Relaxed structures: Fm-3m Pt(100) on I4/mcm Ni2B(101)

8 cells of Pt(100) on 4 of Ni2B(101), with [001] along [1-1-1]; the film is strained by +3.5% and −0.7% in the plane and −2.1% along its normal. The learned potential PET-MAD placed the film on the substrate, for up to three pairs of terminations. DFT then relaxed up to 6 Å on each side of the interface, with the rest of the substrate held and the rest of the film rigid, and the same atoms of each slab alone.

The interface (B28Ni56Pt48), relaxed in r2SCAN+rVV10:
132
Lattice="4.0638 0 0 0.2665 15.6677 0 0 0 34.56" pbc="T T F"
Ni 1.99 3.551 6.618
Ni 3.072 7.468 6.618
Ni 4.155 11.385 6.618
Ni 1.174 15.302 6.618
B 1.901 1.458 6.86
B 2.984 5.375 6.86
B 4.066 9.292 6.86
B 1.085 13.209 6.86
Ni 3.974 1.906 7.015
Ni 0.993 5.823 7.015
Ni 2.076 9.74 7.015
Ni 3.158 13.657 7.015
Ni 2.856 0.1 8.088
Ni 3.938 4.017 8.088
Ni 0.957 7.934 8.088
Ni 2.039 11.851 8.088
B 0.813 0.631 8.352
B 1.895 4.548 8.352
B 2.978 8.464 8.352
B 4.06 12.381 8.352
Ni 1.853 2.434 8.68
Ni 2.936 6.351 8.68
Ni 4.018 10.268 8.68
Ni 1.037 14.185 8.68
Ni 3.853 1.886 9.73
Ni 0.872 5.803 9.73
Ni 1.954 9.72 9.73
Ni 3.037 13.637 9.73
B 0.813 3.714 9.97
B 1.895 7.631 9.97
B 2.978 11.548 9.97
B 4.06 15.465 9.97
Ni 1.766 0.294 10.231
Ni 2.849 4.211 10.231
Ni 3.931 8.128 10.231
Ni 0.95 12.045 10.231
Ni 1.757 2.379 11.313
Ni 2.84 6.296 11.313
Ni 3.922 10.213 11.313
Ni 0.941 14.13 11.313
B 3.789 2.884 11.573
B 0.808 6.801 11.573
B 1.89 10.718 11.573
B 2.973 14.635 11.573
Ni 3.735 0.791 11.834
Ni 0.753 4.708 11.834
Ni 1.836 8.625 11.834
Ni 2.918 12.542 11.834
Ni 1.685 0.235 12.904
Ni 2.771 4.163 12.921
Ni 3.832 8.056 12.927
Ni 0.85 11.984 12.882
B 2.744 2.062 13.174
B 3.79 5.982 13.192
B 0.788 9.866 13.158
B 1.882 13.806 13.17
Ni 0.723 2.585 13.429
Ni 1.759 6.482 13.443
Ni 2.792 10.374 13.432
Ni 3.894 14.339 13.418
Ni 3.742 0.751 14.461
Ni 0.692 4.646 14.514
Ni 2.848 12.48 14.534
Ni 1.725 8.534 14.573
B 0.81 13.048 14.609
B 1.727 1.263 14.741
B 2.696 5.173 14.812
B 3.699 9.061 14.798
Ni 0.664 10.809 14.938
Ni 2.753 3.064 15.05
Ni 3.729 6.97 15.076
Ni 1.816 14.871 15.065
Ni 3.789 14.176 16.032
Ni 0.735 2.404 16.148
Ni 1.677 6.444 16.217
Ni 2.674 10.379 16.157
B 1.653 4.293 16.279
Ni 1.369 12.527 16.384
Ni 2.771 0.918 16.536
B 2.632 8.217 16.473
B 0.647 0.265 16.621
Ni 3.647 4.834 16.607
Ni 0.5 8.842 16.609
B 3.362 12.282 16.732
Pt 3.78 6.932 18.09
Pt 0.254 11.037 18.146
Pt 3.532 2.957 18.295
Pt 1.628 4.89 18.269
Pt 2.206 9.093 18.364
Pt 4.15 14.901 18.355
Pt 1.504 1.216 18.486
Pt 2.303 13.003 18.521
Pt 3.772 5.094 20.201
Pt 1.843 7.027 20.16
Pt 4.114 9.046 20.226
Pt 2.116 10.975 20.316
Pt 3.716 1.208 20.404
Pt 1.705 3.174 20.361
Pt 4.209 12.92 20.368
Pt 2.067 14.922 20.396
Pt 1.842 5.162 22.207
Pt 3.934 7.066 22.164
Pt 1.984 8.987 22.187
Pt 4.067 10.944 22.248
Pt 1.767 1.219 22.28
Pt 3.826 3.208 22.253
Pt 2.07 12.925 22.261
Pt 4.084 14.899 22.273
Pt 3.847 1.196 24.143
Pt 1.848 3.154 24.143
Pt 3.913 5.113 24.143
Pt 1.915 7.071 24.143
Pt 3.98 9.03 24.143
Pt 1.981 10.988 24.143
Pt 4.046 12.947 24.143
Pt 2.048 14.905 24.143
Pt 1.815 1.196 26.062
Pt 3.88 3.155 26.062
Pt 1.882 5.113 26.062
Pt 3.947 7.072 26.062
Pt 1.948 9.03 26.062
Pt 4.013 10.989 26.062
Pt 2.015 12.947 26.062
Pt 4.08 14.905 26.062
Pt 3.846 1.198 27.934
Pt 1.848 3.156 27.934
Pt 3.913 5.115 27.934
Pt 1.915 7.073 27.934
Pt 3.98 9.031 27.934
Pt 1.981 10.99 27.934
Pt 4.046 12.948 27.934
Pt 2.048 14.907 27.934

The strained slab of Fm-3m Pt(100) alone (Pt48), relaxed in r2SCAN+rVV10:
48
Lattice="4.0638 0 0 0.2665 15.6677 0 0 0 23.04" pbc="T T F"
Pt 1.816 1.202 6.799
Pt 3.88 3.16 6.8
Pt 1.882 5.118 6.8
Pt 3.948 7.077 6.8
Pt 1.95 9.036 6.8
Pt 4.015 10.994 6.8
Pt 2.017 12.953 6.8
Pt 4.082 14.911 6.799
Pt 3.847 1.201 8.669
Pt 1.848 3.16 8.669
Pt 3.913 5.118 8.669
Pt 1.916 7.077 8.669
Pt 3.981 9.035 8.67
Pt 1.983 10.994 8.67
Pt 4.049 12.953 8.669
Pt 2.05 14.911 8.669
Pt 1.815 1.201 10.568
Pt 3.879 3.16 10.568
Pt 1.881 5.118 10.568
Pt 3.947 7.077 10.568
Pt 1.949 9.035 10.568
Pt 4.014 10.994 10.568
Pt 2.016 12.952 10.568
Pt 4.081 14.911 10.568
Pt 3.847 1.201 12.478
Pt 1.849 3.16 12.478
Pt 3.914 5.118 12.478
Pt 1.915 7.077 12.478
Pt 3.981 9.035 12.478
Pt 1.982 10.994 12.478
Pt 4.047 12.952 12.478
Pt 2.049 14.911 12.478
Pt 1.816 1.202 14.397
Pt 3.881 3.161 14.397
Pt 1.882 5.119 14.397
Pt 3.947 7.077 14.397
Pt 1.949 9.036 14.397
Pt 4.014 10.994 14.397
Pt 2.016 12.953 14.397
Pt 4.081 14.911 14.397
Pt 3.847 1.203 16.269
Pt 1.849 3.162 16.269
Pt 3.914 5.12 16.269
Pt 1.915 7.079 16.269
Pt 3.981 9.037 16.269
Pt 1.982 10.996 16.269
Pt 4.047 12.954 16.269
Pt 2.048 14.913 16.269
